Relaxed surfaces of CaMnTeO6 (P312)

Miller indices refer to the conventional cell with roughly a = 5.1 Å, c = 5.1 Å. A slab's termination, or an adsorbate's site, needn't be the most stable one. Unless it was free, the lattice is the bulk crystal's, which may come from another functional.

A (0001) slab (4 Ca, 4 Mn, 24 O and 4 Te atoms), relaxed in r2SCAN:
36
Lattice="5.0451 0 0 0 8.7378 0 0 0 25.1341" pbc="T T F"
Ca 2.492 4.374 8.008
O 0.969 1.748 8.903
O 3.51 2.711 8.928
O 0.532 4.371 8.911
O 1.003 7.034 8.944
O 3.47 6.032 8.969
O 3.131 8.685 8.964
Te 2.516 1.418 9.989
Mn 0.016 2.888 10.018
Mn 2.504 7.305 10.015
Te 0.004 5.864 10.073
O 4.127 1.62 11.054
O 1.598 2.772 11.052
O 4.383 4.359 11.069
O 1.614 5.966 11.104
O 4.092 7.142 11.111
O 1.836 8.72 11.087
Ca 5.027 0.003 12.56
Ca 2.541 4.372 12.574
O 0.909 1.598 14.03
O 3.477 2.773 14.023
O 0.687 4.351 14.047
O 3.442 5.989 14.08
O 0.925 7.141 14.082
O 3.185 8.728 14.065
Te 2.519 1.495 15.061
Mn 0.019 2.937 15.119
Te 0.007 5.787 15.145
Mn 2.507 7.257 15.116
O 1.991 0.002 16.223
O 4.098 1.663 16.165
O 1.52 2.665 16.19
O 4.437 4.316 16.17
O 1.554 6.117 16.231
O 4.059 7.08 16.206
Ca 0.032 0.005 17.126

A (0001) slab with OH added as an adsorbate (4 Ca, 1 H, 4 Mn, 25 O and 4 Te atoms, net moment 1 μB), relaxed in r2SCAN with the first 25 atoms held:
38
Lattice="5.0451 0 0 0 8.7378 0 0 0 25.1341" pbc="T T F"
Ca 2.492 4.374 6.758
O 0.969 1.748 7.653
O 3.51 2.711 7.678
O 0.532 4.371 7.661
O 3.47 6.032 7.719
O 1.003 7.034 7.694
O 3.131 8.685 7.714
Te 2.516 1.418 8.739
Mn 0.016 2.888 8.768
Te 0.004 5.864 8.823
Mn 2.504 7.305 8.765
O 4.127 1.62 9.804
O 1.598 2.772 9.802
O 4.383 4.359 9.819
O 1.836 8.72 9.837
O 1.614 5.966 9.854
O 4.092 7.142 9.861
Ca 5.027 0.003 11.31
Ca 2.541 4.372 11.324
O 0.909 1.598 12.78
O 3.477 2.773 12.773
O 0.687 4.351 12.797
O 3.442 5.989 12.83
O 0.925 7.141 12.832
O 3.185 8.728 12.815
Te 2.51 1.465 13.826
Mn 0 2.953 13.865
Te 0.009 5.824 13.892
Mn 2.507 7.263 13.888
O 4.091 1.669 14.903
O 1.489 2.679 14.912
O 4.431 4.302 14.898
O 1.572 6.07 14.96
O 4.07 7.104 14.951
O 1.929 8.735 14.958
Ca 5.039 0.027 16.152
O 5.019 0.054 18.319
H 4.92 0.056 19.272

A (0001) slab (8 Ca, 8 Mn, 48 O and 8 Te atoms), relaxed in r2SCAN:
72
Lattice="8.7382 0 0 0 10.0896 0 0 0 25.1343" pbc="T T F"
Ca 0.009 4.98 8.001
Ca 4.357 7.588 8.013
O 8.722 2.005 8.901
O 1.71 4.09 8.942
O 2.652 6.567 8.899
O 6.054 6.579 8.925
O 8.709 6.949 8.943
O 1.728 9.121 8.923
O 7.021 9.056 8.906
O 4.357 9.509 8.933
O 2.754 1.529 8.982
O 6.058 1.618 8.965
O 7.065 4.087 8.967
O 4.336 4.496 8.966
Mn 2.913 0.011 10.011
Te 5.855 0.044 9.995
Te 1.475 2.473 10.012
Mn 7.307 2.496 10.005
Mn 2.916 5.032 10.038
Te 1.435 7.608 10.036
Mn 7.254 7.597 10.017
Te 5.794 5.011 10.083
O 1.576 5.975 11.047
O 4.383 0.635 11.085
O 1.629 0.891 11.103
O 7.186 0.936 11.07
O 0.021 3.18 11.071
O 5.999 3.432 11.122
O 2.758 3.477 11.083
O 4.327 5.745 11.102
O 7.111 5.987 11.081
O 8.69 8.259 11.065
O 2.781 8.48 11.081
O 5.973 8.489 11.053
Ca 4.366 2.487 12.548
Ca 0.002 4.998 12.547
Ca 8.735 0.036 12.586
Ca 4.371 7.615 12.587
O 5.999 1.632 14.031
O 0.013 1.888 14.049
O 8.696 6.867 14.035
O 1.628 9.18 14.014
O 2.815 1.586 14.063
O 1.602 4.123 14.082
O 7.15 4.133 14.054
O 4.321 4.355 14.068
O 2.741 6.625 14.054
O 5.945 6.638 14.088
O 7.128 9.136 14.053
O 4.39 9.433 14.063
Mn 2.937 0.028 15.13
Te 5.844 0.05 15.122
Te 1.486 2.48 15.139
Mn 7.282 2.512 15.122
Mn 2.885 5.016 15.118
Te 5.803 5.004 15.098
Te 1.425 7.602 15.052
Mn 7.285 7.581 15.097
O 4.351 0.52 16.232
O 1.689 0.905 16.169
O 7.122 0.995 16.153
O 8.727 3.105 16.201
O 6.095 3.491 16.211
O 2.653 3.555 16.227
O 4.339 5.663 16.191
O 1.686 6.033 16.211
O 7.019 6.047 16.236
O 8.705 8.114 16.171
O 2.697 8.526 16.168
O 6.077 8.524 16.193
Ca 8.725 5.026 17.12
Ca 4.378 7.631 17.134

A (0001) slab with H added as an adsorbate (8 Ca, 1 H, 8 Mn, 48 O and 8 Te atoms, net moment 1 μB), relaxed in r2SCAN with the first 38 atoms held:
73
Lattice="8.7382 0 0 0 10.0896 0 0 0 25.1343" pbc="T T F"
Ca 0.009 4.98 6.751
Ca 4.357 7.588 6.763
O 2.652 6.567 7.649
O 2.754 1.529 7.732
O 6.058 1.618 7.715
O 8.722 2.005 7.651
O 1.71 4.09 7.692
O 7.065 4.087 7.717
O 4.336 4.496 7.716
O 6.054 6.579 7.675
O 8.709 6.949 7.693
O 1.728 9.121 7.673
O 7.021 9.056 7.656
O 4.357 9.509 7.683
Te 5.855 0.044 8.745
Mn 2.913 0.011 8.761
Te 1.475 2.473 8.762
Mn 7.307 2.496 8.755
Mn 2.916 5.032 8.788
Te 5.794 5.011 8.833
Te 1.435 7.608 8.786
Mn 7.254 7.597 8.767
O 4.383 0.635 9.835
O 7.186 0.936 9.82
O 0.021 3.18 9.821
O 2.758 3.477 9.833
O 1.576 5.975 9.797
O 7.111 5.987 9.831
O 8.69 8.259 9.815
O 2.781 8.48 9.831
O 5.973 8.489 9.803
O 1.629 0.891 9.853
O 5.999 3.432 9.872
O 4.327 5.745 9.852
Ca 8.735 0.036 11.336
Ca 4.366 2.487 11.298
Ca 0.002 4.998 11.297
Ca 4.371 7.615 11.337
O 7.072 4.248 12.656
O 2.839 1.574 12.849
O 0.061 1.855 12.84
O 4.286 4.376 12.799
O 2.716 6.642 12.822
O 5.908 6.688 12.834
O 8.685 6.881 12.789
O 7.114 9.148 12.821
O 1.598 9.194 12.802
O 4.333 9.392 12.831
O 5.975 1.565 12.867
O 1.589 4.126 12.86
Te 5.8 5.012 13.797
Te 1.398 7.603 13.827
Mn 7.252 7.564 13.832
Mn 2.912 0.014 13.908
Te 1.522 2.489 13.922
Mn 7.352 2.565 13.861
Mn 2.882 5.028 13.875
Te 5.788 10.081 13.875
O 6.14 3.542 14.945
O 4.342 5.67 14.92
O 7.027 6.048 14.943
O 8.666 8.164 14.922
O 6.004 8.448 14.921
O 4.35 0.493 15.018
O 1.683 0.901 14.956
O 0.065 3.096 15.023
O 2.723 3.553 14.975
O 1.66 6.04 14.991
O 2.657 8.528 14.955
O 7.119 0.741 15.116
H 7.89 0.143 15.155
Ca 8.679 5.023 15.888
Ca 4.319 7.588 15.914

A (0001) slab with OH added as an adsorbate (8 Ca, 1 H, 8 Mn, 49 O and 8 Te atoms, net moment 1 μB), relaxed in r2SCAN with the first 38 atoms held:
74
Lattice="8.7382 0 0 0 10.0896 0 0 0 25.1343" pbc="T T F"
Ca 0.009 4.98 6.751
Ca 4.357 7.588 6.763
O 2.652 6.567 7.649
O 2.754 1.529 7.732
O 6.058 1.618 7.715
O 8.722 2.005 7.651
O 1.71 4.09 7.692
O 7.065 4.087 7.717
O 4.336 4.496 7.716
O 6.054 6.579 7.675
O 8.709 6.949 7.693
O 1.728 9.121 7.673
O 7.021 9.056 7.656
O 4.357 9.509 7.683
Te 5.855 0.044 8.745
Mn 2.913 0.011 8.761
Te 1.475 2.473 8.762
Mn 7.307 2.496 8.755
Mn 2.916 5.032 8.788
Te 5.794 5.011 8.833
Te 1.435 7.608 8.786
Mn 7.254 7.597 8.767
O 4.383 0.635 9.835
O 7.186 0.936 9.82
O 0.021 3.18 9.821
O 2.758 3.477 9.833
O 1.576 5.975 9.797
O 7.111 5.987 9.831
O 8.69 8.259 9.815
O 2.781 8.48 9.831
O 5.973 8.489 9.803
O 1.629 0.891 9.853
O 5.999 3.432 9.872
O 4.327 5.745 9.852
Ca 8.735 0.036 11.336
Ca 4.366 2.487 11.298
Ca 0.002 4.998 11.297
Ca 4.371 7.615 11.337
O 1.645 4.076 12.74
O 2.729 6.606 12.669
O 8.658 6.919 12.713
O 1.61 9.196 12.73
O 2.798 1.554 12.813
O 5.99 1.614 12.816
O 8.736 1.863 12.82
O 7.164 4.104 12.823
O 4.403 4.387 12.763
O 6.054 6.631 12.85
O 4.373 9.421 12.834
O 7.093 9.125 12.859
Mn 2.926 4.991 13.749
Te 1.42 7.571 13.676
Mn 2.908 0.007 13.9
Te 5.789 0.056 13.933
Te 1.479 2.488 13.88
Mn 7.288 2.501 13.905
Te 5.852 4.993 13.899
Mn 7.214 7.623 13.914
O 1.685 6.001 14.818
O 1.663 0.898 14.914
O 7.109 0.965 14.946
O 0.011 3.165 14.943
O 2.717 3.554 14.891
O 4.333 5.676 14.873
O 8.684 8.017 14.885
O 2.651 8.461 14.87
O 6.018 8.457 14.943
O 4.292 0.563 14.987
O 6.074 3.455 14.977
O 7.086 6.015 14.987
Ca 0.122 5.091 16.113
Ca 3.247 6.908 16.355
O 1.627 5.983 17.59
H 1.574 5.934 18.546

A (10-11) slab (8 Ca, 8 Mn, 48 O and 8 Te atoms), relaxed in r2SCAN+U with the first 28 atoms held:
72
Lattice="7.1473 0 0 -3.5779 9.4501 0 0 0 27.1823" pbc="T T F"
Mn 5.367 0.672 11.391
Mn 0.004 5.398 11.391
O 3.503 0.385 11.667
O -1.86 5.11 11.667
Ca 1.793 2.022 11.942
Ca 3.578 6.747 11.942
O 0.1 3.678 12.207
O 1.885 8.403 12.207
Te 5.367 3.372 12.493
Te 0.004 8.097 12.493
O 3.486 3.39 12.912
O -1.876 8.115 12.912
O 5.66 1.553 13.056
O 0.297 6.278 13.056
O 1.504 1.116 14.127
O 3.289 5.841 14.127
O 5.446 4.035 14.301
O 0.084 8.76 14.301
Mn 3.582 4.046 14.699
Mn -1.78 8.771 14.699
O 1.718 3.759 14.975
O 3.503 8.484 14.975
Ca 5.371 0.671 15.25
Ca 0.009 5.396 15.25
O 3.678 2.326 15.515
O -1.685 7.051 15.515
Te 1.797 2.021 15.802
Te 3.582 6.746 15.802
O 1.539 3.794 7.562
O 3.324 8.519 7.562
O 3.586 2.024 7.751
O -1.777 6.749 7.751
Mn 1.975 2.109 8.249
Mn 3.76 6.834 8.249
O -0.055 1.793 8.348
O 1.729 6.518 8.348
Ca 5.303 3.314 8.665
Ca -0.059 8.039 8.665
O 1.913 0.312 8.933
O 3.697 5.037 8.933
Te 0.006 0.082 9.142
Te 1.79 4.807 9.142
O 5.261 0.035 9.621
O -0.101 4.76 9.621
O 2.094 2.987 9.851
O 3.878 7.712 9.85
O 5.046 2.47 10.833
O -0.317 7.195 10.833
O 0.066 0.71 10.991
O 1.851 5.435 10.991
O -0.07 1.988 16.29
O 1.715 6.713 16.29
O 2.097 0.209 16.389
O 3.882 4.934 16.389
O -0.301 4.487 17.367
O 1.484 9.212 17.367
O 1.904 2.677 17.641
O 3.688 7.402 17.641
Mn 0.048 2.681 18.067
Mn 1.833 7.406 18.067
O 5.299 2.455 18.387
O -0.063 7.18 18.387
Ca 3.63 4.15 18.522
Ca -1.732 8.875 18.522
Te 5.279 0.635 19.01
O 0.046 0.981 18.975
Te -0.083 5.36 19.01
O 1.831 5.706 18.975
O 3.573 0.771 19.65
O 0.337 3.63 19.69
O -1.79 5.496 19.651
O 2.121 8.355 19.691

A (0001) slab (12 Ca, 12 Mn, 72 O and 12 Te atoms), relaxed in r2SCAN+U:
108
Lattice="8.7483 0 0 0 10.1017 0 0 0 30.1907" pbc="T T F"
Ca 0.014 0.031 8.012
Ca 0.014 5.082 8.012
O 2.66 1.515 8.942
O 6.117 1.559 8.903
O 0.001 1.99 8.915
O 7.091 4.072 8.929
O 2.66 6.566 8.942
O 6.117 6.61 8.903
O 0.001 7.041 8.915
O 7.091 9.123 8.929
O 1.668 4.09 8.968
O 4.328 4.438 8.962
O 1.668 9.141 8.968
O 4.328 9.489 8.962
Mn 2.938 0.01 10.017
Te 5.792 0.012 9.987
Mn 7.266 2.516 10.019
Mn 2.938 5.061 10.017
Te 5.792 5.063 9.987
Mn 7.266 7.567 10.019
Te 1.498 2.515 10.077
Te 1.498 7.566 10.077
O 4.357 0.69 11.085
O 1.588 0.902 11.102
O 7.141 0.93 11.055
O 8.747 3.193 11.072
O 2.785 3.466 11.109
O 5.998 3.458 11.06
O 4.357 5.741 11.085
O 1.588 5.953 11.102
O 7.141 5.981 11.055
O 8.747 8.244 11.072
O 2.785 8.517 11.109
O 5.998 8.509 11.06
Ca 4.392 2.534 12.564
Ca 8.731 5.043 12.573
Ca 4.392 7.585 12.564
Ca 8.731 10.093 12.573
O 2.758 1.576 14.034
O 6.012 1.596 14.031
O 8.734 1.879 14.034
O 1.629 4.125 14.036
O 7.123 4.097 14.033
O 4.36 4.404 14.033
O 2.758 6.626 14.034
O 6.012 6.647 14.031
O 8.734 6.93 14.034
O 7.123 9.148 14.033
O 1.629 9.176 14.036
O 4.36 9.455 14.033
Mn 2.913 0 15.095
Te 5.828 0 15.095
Te 1.461 2.526 15.095
Mn 7.291 2.525 15.095
Mn 2.913 5.051 15.095
Te 5.828 5.051 15.095
Te 1.461 7.576 15.095
Mn 7.291 7.576 15.095
O 4.359 0.647 16.157
O 1.63 0.926 16.155
O 7.122 0.954 16.158
O 8.735 3.171 16.157
O 2.758 3.475 16.156
O 6.011 3.455 16.159
O 4.359 5.698 16.157
O 1.63 5.976 16.155
O 7.122 6.005 16.158
O 8.735 8.222 16.157
O 2.758 8.526 16.156
O 6.011 8.506 16.159
Ca 8.731 0.009 17.617
Ca 4.392 2.516 17.626
Ca 8.731 5.059 17.617
Ca 4.392 7.567 17.626
O 2.785 1.585 19.082
O 5.997 1.593 19.132
O 8.746 1.858 19.119
O 1.588 4.149 19.088
O 7.141 4.121 19.135
O 4.356 4.361 19.106
O 2.785 6.636 19.082
O 5.997 6.644 19.132
O 8.746 6.909 19.119
O 1.588 9.199 19.088
O 7.141 9.172 19.135
O 4.356 9.412 19.106
Te 1.497 2.535 20.114
Te 1.497 7.586 20.114
Mn 7.266 2.536 20.172
Mn 2.938 5.04 20.173
Te 5.792 5.039 20.204
Mn 7.266 7.586 20.172
Mn 2.938 10.091 20.173
Te 5.792 10.09 20.204
O 4.329 0.612 21.229
O 1.667 0.96 21.223
O 2.659 3.536 21.249
O 4.329 5.663 21.229
O 1.667 6.011 21.223
O 2.659 8.587 21.249
O 7.092 0.979 21.261
O 0.001 3.061 21.276
O 6.119 3.492 21.288
O 7.092 6.03 21.261
O 0.001 8.112 21.276
O 6.119 8.543 21.288
Ca 0.014 5.02 22.179
Ca 0.014 10.071 22.179

A (10-10) slab (12 Ca, 12 Mn, 72 O and 12 Te atoms), relaxed in r2SCAN+U with the first 36 atoms held:
108
Lattice="7.1473 0 0 -0.0171 14.2945 0 0 0 26.6978" pbc="T T F"
Ca 0 0 11.898
O 3.281 1.208 11.884
O 0.289 2.365 11.884
Ca 3.569 3.574 11.898
O 6.85 4.782 11.884
O 3.858 5.939 11.884
Ca -0.009 7.147 11.898
O 3.272 8.356 11.884
O 0.28 9.512 11.884
Ca 3.561 10.721 11.898
O 6.841 11.929 11.884
O 3.85 13.086 11.884
Te 3.574 0 13.356
Te -0.004 3.574 13.356
Te 3.565 7.147 13.356
Te -0.013 10.721 13.356
O 5.454 0.381 13.53
O 5.263 3.193 13.53
O 1.876 3.954 13.53
O 1.685 6.767 13.53
O 5.446 7.528 13.53
O 5.254 10.34 13.53
O 1.868 11.102 13.53
O 1.676 13.914 13.53
O 3.494 1.422 14.652
O 0.075 2.151 14.652
O 7.064 4.996 14.652
O 3.644 5.725 14.652
O 3.486 8.57 14.652
O 0.067 9.298 14.652
O 7.055 12.143 14.652
O 3.636 12.872 14.652
Mn 5.358 1.787 14.814
Mn 1.78 5.36 14.814
Mn 5.35 8.934 14.814
Mn 1.772 12.508 14.814
O 5.668 0.508 7.557
O 5.024 3.097 7.587
O 2.116 4.053 7.582
O 1.468 6.647 7.568
O 5.659 7.656 7.557
O 5.015 10.244 7.587
O 2.107 11.2 7.582
O 1.46 13.794 7.568
Ca 1.782 1.77 7.805
Ca 5.363 5.386 7.808
Ca 1.774 8.917 7.805
Ca 5.354 12.533 7.808
Te 5.357 1.782 8.883
Te 1.786 5.36 8.879
Te 5.348 8.929 8.883
Te 1.777 12.508 8.879
O 3.477 1.4 9.176
O 0.089 2.178 9.167
O 7.054 4.97 9.166
O 3.663 5.749 9.173
O 3.468 8.547 9.176
O 0.08 9.325 9.167
O 7.046 12.118 9.166
O 3.654 12.896 9.173
O 5.431 0.391 10.276
O 5.29 3.184 10.275
O 1.851 3.967 10.277
O 1.712 6.752 10.276
O 5.422 7.538 10.276
O 5.282 10.331 10.275
O 1.842 11.115 10.277
O 1.703 13.899 10.276
Mn 3.573 0 10.441
Mn 7.142 3.574 10.437
Mn 3.564 7.147 10.441
Mn 7.134 10.721 10.437
Ca 1.784 1.786 16.214
Ca 5.354 5.361 16.217
Ca 1.776 8.934 16.214
Ca 5.345 12.508 16.217
O 5.592 0.571 16.27
O 5.125 3.003 16.27
O 2.022 4.143 16.268
O 1.54 6.577 16.268
O 5.584 7.718 16.27
O 5.116 10.15 16.27
O 2.013 11.29 16.268
O 1.531 13.724 16.268
Te 1.78 5.36 17.745
Te 1.772 12.507 17.745
Te 5.358 1.787 17.751
Te 5.35 8.934 17.751
O 3.441 1.545 17.904
O 0.128 2.028 17.904
O 7.016 5.104 17.895
O 3.692 5.617 17.895
O 3.433 8.692 17.904
O 0.119 9.175 17.904
O 7.008 12.251 17.895
O 3.683 12.764 17.895
Mn 3.567 0.003 18.957
Mn 0.002 3.57 18.958
Mn 3.558 7.15 18.957
Mn -0.006 10.717 18.958
O 5.353 0.384 19.052
O 5.363 3.19 19.051
O 1.783 3.957 19.054
O 1.779 6.763 19.054
O 5.344 7.531 19.052
O 5.355 10.337 19.051
O 1.774 11.104 19.054
O 1.77 13.91 19.054

A (10-10) slab (12 Ca, 12 Mn, 72 O and 12 Te atoms), relaxed in r2SCAN+U with the first 36 atoms held:
108
Lattice="7.1473 0 0 -0.0171 14.2945 0 0 0 26.6978" pbc="T T F"
Ca 0 0 11.898
O 3.281 1.208 11.884
O 0.289 2.365 11.884
Ca 3.569 3.574 11.898
O 6.85 4.782 11.884
O 3.858 5.939 11.884
Ca -0.009 7.147 11.898
O 3.272 8.356 11.884
O 0.28 9.512 11.884
Ca 3.561 10.721 11.898
O 6.841 11.929 11.884
O 3.85 13.086 11.884
Te 3.574 0 13.356
Te -0.004 3.574 13.356
Te 3.565 7.147 13.356
Te -0.013 10.721 13.356
O 5.454 0.381 13.53
O 5.263 3.193 13.53
O 1.876 3.954 13.53
O 1.685 6.767 13.53
O 5.446 7.528 13.53
O 5.254 10.34 13.53
O 1.868 11.102 13.53
O 1.676 13.914 13.53
O 3.494 1.422 14.652
O 0.075 2.151 14.652
O 7.064 4.996 14.652
O 3.644 5.725 14.652
O 3.486 8.57 14.652
O 0.067 9.298 14.652
O 7.055 12.143 14.652
O 3.636 12.872 14.652
Mn 5.358 1.787 14.814
Mn 1.78 5.36 14.814
Mn 5.35 8.934 14.814
Mn 1.772 12.508 14.814
O 5.668 0.498 7.566
O 5.039 3.1 7.59
O 2.095 4.051 7.582
O 1.466 6.659 7.577
O 5.659 7.646 7.566
O 5.03 10.247 7.59
O 2.086 11.198 7.582
O 1.457 13.806 7.577
Ca 1.783 1.779 7.799
Ca 5.361 5.378 7.802
Ca 1.774 8.926 7.799
Ca 5.353 12.525 7.802
Te 5.358 1.784 8.878
Te 1.783 5.359 8.874
Te 5.35 8.932 8.878
Te 1.774 12.507 8.874
O 3.476 1.4 9.176
O 0.092 2.176 9.173
O 7.049 4.973 9.173
O 3.662 5.75 9.171
O 3.467 8.547 9.176
O 0.084 9.324 9.173
O 7.041 12.12 9.173
O 3.654 12.897 9.171
O 5.429 0.395 10.281
O 5.292 3.18 10.282
O 1.849 3.971 10.282
O 1.713 6.748 10.281
O 5.42 7.542 10.281
O 5.284 10.327 10.282
O 1.84 11.118 10.282
O 1.705 13.895 10.281
Mn 3.573 0 10.432
Mn -0.005 3.574 10.431
Mn 3.564 7.147 10.432
Mn -0.013 10.722 10.431
Ca 1.774 1.8 16.194
Ca 5.365 5.347 16.193
Ca 1.766 8.947 16.194
Ca 5.356 12.495 16.193
O 5.617 0.553 16.27
O 5.127 2.988 16.286
O 2.011 4.159 16.287
O 1.522 6.594 16.27
O 5.608 7.7 16.27
O 5.119 10.135 16.286
O 2.002 11.306 16.287
O 1.513 13.742 16.27
Te 5.431 1.767 17.748
Te 1.708 5.38 17.747
Te 5.423 8.914 17.748
Te 1.7 12.528 17.747
O 3.475 1.446 17.858
O 0.168 1.981 17.931
O 6.971 5.167 17.933
O 3.664 5.7 17.857
O 3.466 8.593 17.858
O 0.159 9.129 17.931
O 6.963 12.315 17.933
O 3.656 12.847 17.857
Mn 3.566 7.146 18.899
Mn 3.557 14.293 18.898
O 5.343 3.168 19.034
Mn -0.004 3.575 19.011
O 1.794 3.976 19.034
O 5.335 10.315 19.034
Mn -0.013 10.722 19.011
O 1.786 11.123 19.034
O 5.324 0.384 19.097
O 1.818 6.761 19.101
O 5.315 7.532 19.097
O 1.809 13.909 19.1

A (10-12) slab (20 Ca, 20 Mn, 120 O and 20 Te atoms), relaxed in r2SCAN+U with the first 72 atoms held:
180
Lattice="10.1047 0 0 0 20.2034 0 0 0 26.1756" pbc="T T F"
O 0.511 4.403 11.064
O 0.511 9.454 11.064
O 0.511 14.505 11.064
O 0.511 19.555 11.064
Mn 8.833 0 11.26
Mn 8.833 5.051 11.26
Mn 8.833 10.102 11.26
Mn 8.833 15.153 11.26
O 7.191 0.927 11.537
O 7.191 5.978 11.537
O 7.191 11.029 11.537
O 7.191 16.08 11.537
O 1.936 1.598 11.888
O 1.936 6.649 11.888
O 1.936 11.7 11.888
O 1.936 16.751 11.888
Ca 5.043 0 11.99
Ca 5.043 5.051 11.99
Ca 5.043 10.102 11.99
Ca 5.043 15.153 11.99
O 8.163 3.476 12.099
O 8.163 8.527 12.099
O 8.163 13.577 12.099
O 8.163 18.628 12.099
O 2.907 4.101 12.45
O 2.907 9.151 12.45
O 2.907 14.202 12.45
O 2.907 19.253 12.45
Te 1.253 0 12.72
Te 1.253 5.051 12.72
Te 1.253 10.102 12.72
Te 1.253 15.153 12.72
O 9.553 0.648 12.902
O 9.553 5.699 12.902
O 9.553 10.75 12.902
O 9.553 15.8 12.902
O 4.298 1.878 13.253
O 4.298 6.928 13.253
O 4.298 11.979 13.253
O 4.298 17.03 13.253
Mn 2.516 2.525 13.449
Mn 2.516 7.576 13.449
Mn 2.516 12.627 13.449
Mn 2.516 17.678 13.449
O 0.873 3.453 13.726
O 0.873 8.503 13.726
O 0.873 13.554 13.726
O 0.873 18.605 13.726
O 5.723 4.124 14.077
O 5.723 9.175 14.077
O 5.723 14.225 14.077
O 5.723 19.276 14.077
Ca 8.83 2.525 14.179
Ca 8.83 7.576 14.179
Ca 8.83 12.627 14.179
Ca 8.83 17.678 14.179
O 1.845 0.95 14.288
O 1.845 6.001 14.288
O 1.845 11.052 14.288
O 1.845 16.103 14.288
O 6.694 1.575 14.639
O 6.694 6.626 14.639
O 6.694 11.677 14.639
O 6.694 16.728 14.639
Te 5.04 2.525 14.909
Te 5.04 7.576 14.909
Te 5.04 12.627 14.909
Te 5.04 17.678 14.909
O 3.235 3.173 15.091
O 3.235 8.224 15.091
O 3.235 13.275 15.091
O 3.235 18.326 15.091
O 4.307 1.602 7.595
O 4.304 6.659 7.617
O 4.347 11.722 7.597
O 4.345 16.708 7.575
O 5.177 4.098 8
O 5.181 9.156 7.968
O 5.135 14.238 7.972
Ca 7.179 15.046 7.969
O 5.167 19.224 7.974
O 1.937 10.669 8.446
O 1.898 0.45 8.519
O 1.903 5.553 8.509
Te 3.696 10.168 8.531
O 1.839 15.754 8.456
Te 3.693 0.103 8.553
Te 3.685 5.135 8.569
Te 3.592 15.265 8.567
O 6.776 12.212 8.793
O 6.745 1.941 8.87
O 6.739 7.003 8.862
O 6.778 17.024 8.86
Mn 5.007 2.583 9.074
Mn 5.001 7.618 9.072
Mn 4.971 12.659 9.057
Mn 4.971 17.734 9.053
O 3.251 13.571 9.377
O 3.336 18.58 9.436
O 3.309 3.452 9.462
O 3.295 8.536 9.456
O 8.348 4.112 9.723
O 8.323 9.188 9.732
O 8.288 14.234 9.693
O 8.333 19.245 9.708
Ca 1.209 2.49 9.795
Ca 1.224 7.459 9.801
Ca 1.217 17.696 9.849
Ca 1.241 12.447 9.85
O 4.374 11.136 10.028
O 4.329 16.139 10.047
O 4.355 0.98 10.068
O 4.346 6.067 10.071
O 9.202 11.713 10.237
O 9.208 16.703 10.214
O 9.225 1.559 10.268
O 9.22 6.634 10.262
Te 7.557 2.55 10.479
Te 7.551 7.594 10.48
Te 7.538 12.619 10.521
Te 7.566 17.711 10.511
O 5.757 3.245 10.718
O 5.758 8.312 10.711
O 5.757 13.369 10.696
O 5.764 18.377 10.671
O 8.093 4.34 15.544
O 8.107 9.376 15.496
O 8.071 14.432 15.478
O 8.083 19.504 15.51
Mn 6.333 5.061 15.642
Mn 6.323 20.196 15.637
Mn 6.346 10.112 15.668
Mn 6.312 15.096 15.659
O 4.684 11.018 15.923
O 4.693 0.95 15.989
O 4.699 5.977 15.97
O 4.687 16.132 16.009
O 9.465 1.544 16.229
O 9.527 6.587 16.2
O 9.529 11.635 16.171
O 9.443 16.656 16.216
Ca 2.437 0.073 16.274
Ca 2.452 5.182 16.276
Ca 2.479 10.268 16.323
Ca 2.487 15.177 16.318
O 5.606 3.488 16.504
O 5.583 8.519 16.495
O 5.572 13.608 16.463
O 5.6 18.66 16.504
O 0.483 9.118 16.738
O 0.474 14.19 16.716
O 0.472 4.073 16.81
O 0.449 19.233 16.802
Te 8.922 10.062 17.137
Te 8.932 5.009 17.163
Te 8.885 14.981 17.159
Te 8.907 20.111 17.158
O 7.039 0.548 17.346
O 7.055 15.673 17.329
O 7.062 5.654 17.356
O 7.058 10.535 17.367
O 1.822 6.929 17.639
Mn 0.213 7.464 17.624
O 1.839 12.047 17.601
Mn 0.197 12.49 17.622
O 1.764 17.004 17.618
Mn 0.144 17.468 17.637
O 1.756 1.842 17.658
Mn 0.154 2.376 17.66
Ca 6.658 2.521 18.169
O 8.588 3.453 18.213
Ca 6.685 7.732 18.188
O 8.685 8.465 18.189
O 8.669 13.452 18.183
Ca 6.612 17.569 18.169
O 8.538 18.575 18.194
O 9.463 0.962 18.638
O 9.549 6.014 18.63
O 9.66 11.007 18.586
O 9.486 16.092 18.611
